Relaxed point defects in LiSc3Al2 (Fd-3m)

Each is one defect in a periodic cell, named by the atoms that it adds and removes. Nearby atoms may have rearranged, and its site needn't be the most stable one. Unless it was free, the lattice is the bulk crystal's, which may come from another functional.

One interstitial N atom (Al8Li4NSc12, net moment 1.1 μB), relaxed in r2SCAN with the lattice free:
25
Lattice="6.1959 0 -6.1959 -6.1959 -6.1959 0 0 6.1959 -6.1959" pbc="T T T"
Sc 4.645 4.641 -11.597
N 1.547 1.543 -10.845
Li 3.098 6.188 -9.294
Al -0.552 -0.556 -8.746
Al 3.646 3.642 -8.746
Sc 1.547 1.543 -8.599
Sc 2.299 -1.555 -7.747
Sc 4.645 0.791 -7.747
Sc -1.551 2.296 -7.747
Sc 0.795 4.641 -7.747
Al -0.552 -2.554 -6.748
Al -2.55 -0.556 -6.748
Li -0.004 -0.008 -6.2
Li 3.098 3.094 -6.2
Al 2.549 0.541 -5.651
Al 0.545 2.545 -5.651
Sc -0.699 -4.653 -4.649
Sc 1.547 -2.407 -4.649
Sc -4.649 -0.703 -4.649
Sc -2.403 1.543 -4.649
Sc -1.551 -1.555 -3.897
Al -3.647 -3.651 -3.647
Al 0.545 0.541 -3.647
Li -0.004 3.094 -3.098
Sc -4.649 -4.653 -0.699
